Relaxed structures: amorphous Co61Fe27B12

A learned potential made each cell by melting and quenching, and DFT then relaxed it at 0 K.

A cell of the glass, with its volume free (B12Co60Fe27), relaxed in r2SCAN:
99
Lattice="10.1415 0 0 0 10.1415 0 0 0 10.1415" pbc="T T T"
Co 3.922 1.865 0.099
Co 1.652 2.809 0.136
Fe 3.236 6.694 0.134
Fe 5.865 3.422 0.292
Fe 9.314 5.408 0.55
Co 7.535 6.873 0.981
Fe 9.567 7.972 0.964
Co 7.637 1.717 1.108
Co 5.15 5.581 1.118
Co 5.635 9.894 1.098
Co 9.772 0.456 1.218
Co 1.361 6.768 1.505
Fe 1.587 9.276 1.47
Fe 9.509 3.081 1.65
Co 1.474 4.496 1.789
Co 3.441 0.534 1.903
Fe 3.718 3.459 1.932
Co 7.767 9.365 1.941
Fe 7.397 4.586 1.971
Co 3.793 8.2 1.98
Co 1.463 1.932 2.267
Co 5.5 2 2.306
Fe 5.878 7.294 2.639
Co 3.418 5.92 2.734
B 7.066 0.875 2.92
Fe 9.678 5.877 2.852
Fe 9.845 8.818 3.208
Co 8.038 7.346 3.33
Co 9.139 1.14 3.379
Co 5.414 9.566 3.432
Co 1.904 7.793 3.483
B 1.487 5.538 3.647
Co 7.634 2.88 3.682
Fe 5.556 5 3.712
B 3.298 9.466 3.707
Co 1.466 0.192 3.779
Fe 0.212 3.615 3.756
Co 3.551 1.529 3.904
B 4.846 3.086 4.029
Co 2.956 4.019 4.051
B 1.766 2.28 4.313
Co 7.677 9.624 4.333
Fe 4.248 7.614 4.402
Co 7.949 5.187 4.459
Fe 5.899 1.364 4.679
Fe 0.178 7.181 4.992
B 0.039 5.175 5.079
B 8.434 8.046 5.209
Co 6.525 7.082 5.255
Fe 2.391 6.207 5.439
Co 9.956 9.66 5.414
Fe 0.006 1.869 5.457
Co 2.183 8.724 5.607
Co 4.199 10.036 5.62
Co 6.376 3.428 5.654
Co 1.465 3.731 5.824
Co 7.904 1.392 5.946
Co 3.951 2.781 5.933
Co 2.202 1.04 5.956
Fe 4.657 5.414 5.995
Co 8.919 3.798 6.121
Co 6.389 9.362 6.216
Co 8.658 6.451 6.513
Co 4.473 7.791 6.678
Fe 5.56 1.346 7.119
Co 6.829 5.168 7.051
Co 0.628 5.59 7.062
Co 8.566 8.817 7.13
Co 0.625 8.059 7.272
B 9.149 2.126 7.415
Co 0.491 0.651 7.525
Co 2.87 4.544 7.477
Co 2.596 6.821 7.746
Co 6.713 7.385 7.808
Co 2.818 9.536 7.755
Co 2.919 2.071 7.962
Fe 0.834 3.134 7.983
Fe 5.094 3.613 8.005
Co 7.806 0.562 8.148
Co 7.34 2.94 8.092
Fe 8.996 4.606 8.359
Co 5.432 9.363 8.398
Co 4.833 5.958 8.481
B 4.124 0.663 8.695
B 3.972 7.914 8.667
Co 9.141 7.055 8.857
Fe 9.808 9.529 9.235
Co 9.385 1.959 9.439
Co 1.254 5.361 9.412
Co 6.072 1.249 9.526
Co 6.96 5.301 9.472
Co 1.52 8.107 9.467
Co 1.73 0.621 9.665
Fe 7.522 8.929 9.71
Fe 3.403 4.277 9.768
B 10.116 3.762 9.905
B 8.12 3.552 10.129
Fe 5.524 7.675 10.136
Co 3.613 9.342 10.055

A cell of the glass, with its volume free (B12Co62Fe27), relaxed in r2SCAN:
101
Lattice="10.2145 0 0 0 10.2145 0 0 0 10.2145" pbc="T T T"
Co 3.691 9.416 0.044
B 9.829 3.917 0.075
Co 1.044 8.547 0.139
Co 1.687 4.852 0.293
Fe 9.668 5.985 0.434
Co 3.67 1.679 0.616
Co 9.53 2.028 0.734
Co 4.946 6.85 0.724
Co 7.431 6.696 0.932
Co 1.59 0.585 1.022
Fe 5.8 0.791 1.049
Co 4.001 4.454 0.97
Co 9.561 9.984 1.34
Co 8.113 3.989 1.353
Fe 7.402 9.232 1.744
Co 5.859 3.005 1.753
Co 2.888 7.996 1.825
B 3.299 0.055 2.055
Co 0.341 4.099 2.072
Fe 2.487 2.888 2.221
Fe 0.929 6.635 2.172
Co 9.163 7.75 2.222
Co 5.021 9.082 2.178
Fe 7.89 1.566 2.275
Co 6.17 5.301 2.31
Co 2.625 5.303 2.712
Co 1.081 9.135 2.664
Fe 0.09 1.476 2.964
Co 8.414 5.576 3.039
Co 4.503 1.401 3.086
Fe 4.412 6.91 3.215
Co 4.469 4.03 3.423
Co 6.805 7.604 3.359
Co 6.522 0.279 3.654
Co 2.184 1.029 3.652
Co 9.12 3.319 3.747
Fe 8.89 9.569 3.723
B 0.142 7.774 3.915
Co 3.301 9.248 3.924
Fe 6.6 2.779 4.032
B 5.376 8.809 4.166
Co 1.439 3.552 4.335
Co 0.176 5.581 4.322
Co 2.124 7.274 4.376
Fe 5.963 5.674 4.651
Fe 8.522 7.264 4.92
Co 0.73 9.646 4.943
Co 3.464 2.591 4.962
Co 3.46 5.437 5.028
Fe 8.61 1.37 5.104
B 0.791 1.776 5.122
Fe 4.671 0.252 5.333
Co 7.891 4.599 5.259
Co 7.219 9.353 5.555
Co 4.502 7.853 5.681
Co 5.473 3.642 5.824
B 2.499 8.744 5.868
Co 9.903 3.479 6.049
Fe 0.453 7.471 6.027
Co 2.344 0.673 6.096
B 9.262 9.568 6.079
Co 6.366 1.432 6.328
Co 1.34 5.248 6.393
Co 6.678 7.167 6.379
B 4.796 6.053 6.639
Co 0.118 1.027 6.883
Fe 9.054 5.686 6.936
Co 3.578 4.317 7.002
Co 4.046 1.927 7.111
Co 7.785 3.081 7.1
Fe 1.696 2.864 7.206
Fe 2.807 6.947 7.172
Co 6.51 5.111 7.344
Co 8.715 8.169 7.444
Fe 3.727 9.547 7.434
Fe 1.081 9.178 7.528
Co 8.176 0.538 7.565
Fe 6.398 9.229 7.735
Co 5.66 3.187 8.202
Co 0.347 4.529 8.464
B 2.298 5.159 8.462
Co 0.778 6.899 8.475
Co 4.634 7.764 8.495
Co 9.445 2.518 8.568
Co 2.416 0.82 8.753
Co 4.487 5.477 8.769
B 8.981 6.542 8.787
Co 6.899 6.853 8.85
B 2.52 8.481 8.808
Fe 5.208 0.907 8.912
Co 3.338 3.304 9.116
Co 8.21 4.664 9.118
Fe 0 0.329 9.272
Co 7.827 0.312 9.835
Co 7.202 2.498 9.855
Fe 8.82 8.327 9.874
Fe 1.342 2.584 9.973
Fe 2.774 6.778 9.985
B 5.122 2.873 10.106
Fe 6.065 8.779 10.091
Co 6.167 4.766 10.168

A cell of the glass, with its volume free (B12Co60Fe27), relaxed in r2SCAN:
99
Lattice="10.158 0 0 0 10.158 0 0 0 10.158" pbc="T T T"
Co 8.998 0.819 0.05
Co 6.859 1.92 0.09
Fe 4.853 3.632 0.069
B 5.59 0.143 0.16
Co 3.216 5.452 0.212
Co 2.477 2.533 0.648
Co 9.187 5.052 0.591
B 5.994 8.59 0.618
Fe 9.72 8.57 0.703
Co 10.154 2.692 0.839
B 8.205 3.313 0.78
Fe 4.151 7.645 0.805
Co 1.154 0.34 0.866
Fe 7.665 7.29 1.079
Co 4.779 1.755 1.347
Co 5.542 5.799 1.417
B 2.756 9.165 1.537
Co 7.359 9.883 1.509
Co 1.399 4.69 1.592
Co 1.877 7.248 1.775
Co 4.816 9.683 1.918
Fe 6.463 3.769 2.098
Co 8.235 2.06 2.282
Co 3.625 3.653 2.315
Co 9.906 6.572 2.302
Co 9.523 0.258 2.472
Co 3.531 5.946 2.59
Co 2.811 0.688 2.798
Co 1.043 2.429 2.807
Co 9.41 4.054 2.75
Co 6.152 7.969 2.843
Co 7.612 5.793 2.891
Fe 1.096 9.087 3.004
Co 6.234 1.582 3.128
Fe 3.65 8.18 3.305
B 4.293 1.738 3.607
Fe 8.673 7.933 3.785
Fe 1.559 4.993 3.856
Co 7.401 9.947 3.89
Fe 5.468 5.899 4.067
Co 5.146 3.41 4.216
B 3.639 4.716 4.209
Co 7.591 3.751 4.329
Co 2.708 2.862 4.448
B 9.548 9.828 4.421
Co 9.413 5.642 4.484
Co 1 7.32 4.459
Co 4.938 10.068 4.46
Co 1.018 0.909 4.564
Co 8.838 1.664 4.551
B 3.24 0.983 4.892
Co 3.197 6.589 5.007
Co 2.564 9.259 5.036
Co 0.216 3.384 5.067
Co 6.427 8.157 5.149
B 4.372 8.255 5.434
Co 7.325 6 5.496
Co 6.686 1.749 5.592
Co 0.46 9.008 6.02
Co 8.305 9.684 6.058
Fe 5.829 4.247 6.208
Fe 1.035 5.822 6.233
Fe 3.246 4.475 6.262
Co 4.476 2.091 6.373
B 9.22 4.986 6.355
Fe 2.059 1.79 6.517
Fe 9.077 7.255 6.497
Co 8.265 3.261 6.59
Co 9.87 1.364 6.825
Fe 5.093 6.726 6.785
Fe 3.824 10.021 6.81
Co 6.083 9.967 6.769
Fe 2.786 7.753 7.059
Fe 0.735 3.634 7.298
Co 7.02 7.93 7.435
Fe 7.363 5.449 7.774
Co 7.711 1.136 7.895
Co 1.761 9.852 7.958
Co 0.597 7.6 8.093
B 3.125 1.248 8.215
Co 6.347 3.114 8.158
Co 2.286 5.725 8.211
Co 9.676 5.354 8.289
Fe 9.481 9.573 8.31
Co 4.829 5.047 8.382
Fe 3.118 3.266 8.468
Co 5.117 1.197 8.671
Fe 4.774 8.805 8.667
B 3.924 6.889 8.847
Co 8.827 3.071 8.931
Fe 0.992 1.694 8.959
Co 8.568 7.192 9.113
Fe 7.246 9.4 9.283
Co 6.011 6.91 9.431
Co 1.108 4.095 9.537
Fe 2.283 8.184 9.657
Co 7.03 4.716 9.994
Fe 3.352 0.31 10.097
Co 0.733 6.412 10.097

A cell of the glass, with its volume free (B12Co62Fe27), relaxed in r2SCAN:
101
Lattice="10.2389 0 0 0 10.2389 0 0 0 10.2389" pbc="T T T"
B 10.154 7.687 0.113
B 2.55 2.194 0.189
B 2.711 0.468 0.251
Co 6.224 1.801 0.543
Co 2.805 5.268 0.517
Co 8.068 5.168 0.597
Co 4.198 3.571 0.742
Co 5.407 5.531 0.668
Co 5.709 8.02 0.75
Co 1.731 7.297 0.892
Co 9.631 9.468 0.993
Co 1.135 3.412 1.109
Co 8.929 2.995 1.306
Co 1.192 0.872 1.534
Fe 3.414 9.086 1.622
Co 3.76 1.403 1.731
B 9.833 4.859 1.811
Co 5.783 10.151 1.769
Fe 8.127 0.754 1.907
Co 6.494 3.643 1.865
Co 9.504 6.946 1.944
Co 7.609 8.588 2.085
Co 4.083 6.765 2.335
Co 1.442 5.526 2.466
Fe 6.614 6.5 2.473
B 4.609 3.012 2.587
Co 1.152 9.048 2.562
B 2.27 7.321 2.847
B 1.432 2.231 2.931
B 4.318 0.036 3.128
Co 2.788 3.723 3.108
Fe 8.089 4.746 3.118
Co 5.897 1.709 3.299
Co 0.031 3.533 3.351
Fe 5.087 4.801 3.448
Co 5.481 8.525 3.423
B 9.889 5.549 3.506
Co 9.324 9.011 3.55
Co 8.163 2.335 3.616
Co 2.504 0.673 3.684
Co 10.166 0.994 3.765
Fe 7.281 10.137 4.019
Fe 0.658 7.204 4.13
Fe 3.134 8.652 4.161
Fe 7.889 7.403 4.5
B 6.847 5.537 4.553
Co 3.047 6.157 4.565
Co 4.13 2.55 4.727
Co 4.872 0.303 4.986
Co 1.644 2.542 5.024
Co 6.741 3.563 4.957
Fe 1.023 4.926 5.019
Co 5.383 6.778 4.956
Co 0.942 9.389 5.027
Co 9.424 2.753 5.52
Fe 8.852 5.16 5.461
Co 4.526 4.633 5.781
B 0.35 0.988 5.851
Co 7.135 1.405 5.924
Co 6.525 9.021 5.882
Co 8.928 9.759 5.859
Fe 2.683 0.429 6.107
Co 4.275 8.555 6.13
Fe 9.702 7.474 6.198
Fe 1.953 7.514 6.327
Fe 6.618 5.368 6.746
Co 2.464 4.735 6.75
B 5.997 7.337 6.832
Co 3.413 2.672 6.983
Co 5.68 3.036 7.031
Fe 0.995 2.46 7.28
Co 8.098 3.479 7.299
Co 4.16 6.574 7.283
Fe 5.001 0.53 7.383
Co 0.833 9.774 7.43
Co 9.196 1.315 7.53
Fe 0.238 5.04 7.459
Co 7.876 7.717 7.594
Co 7.423 9.994 7.77
Fe 3.079 8.853 8.089
Co 8.441 5.574 8.433
Co 0.194 7.405 8.389
Co 5.572 8.584 8.377
Co 2.635 0.963 8.493
Co 6.877 1.787 8.481
Fe 4.366 4.652 8.575
Fe 2.152 6.227 8.614
Co 6.165 6.377 8.938
Co 9.336 9.403 8.922
Fe 2.021 3.712 9.114
Fe 4.493 2.215 9.191
Co 9.554 3.442 9.203
Co 6.608 3.935 9.413
Fe 0.593 1.344 9.565
Fe 3.909 7.272 9.844
Co 8.567 1.334 9.915
Fe 1.5 9.181 9.87
Co 4.531 10.063 9.866
Fe 8.067 7.498 10.113
Co 7.07 9.76 10.065
Co 0.197 5.548 10.167
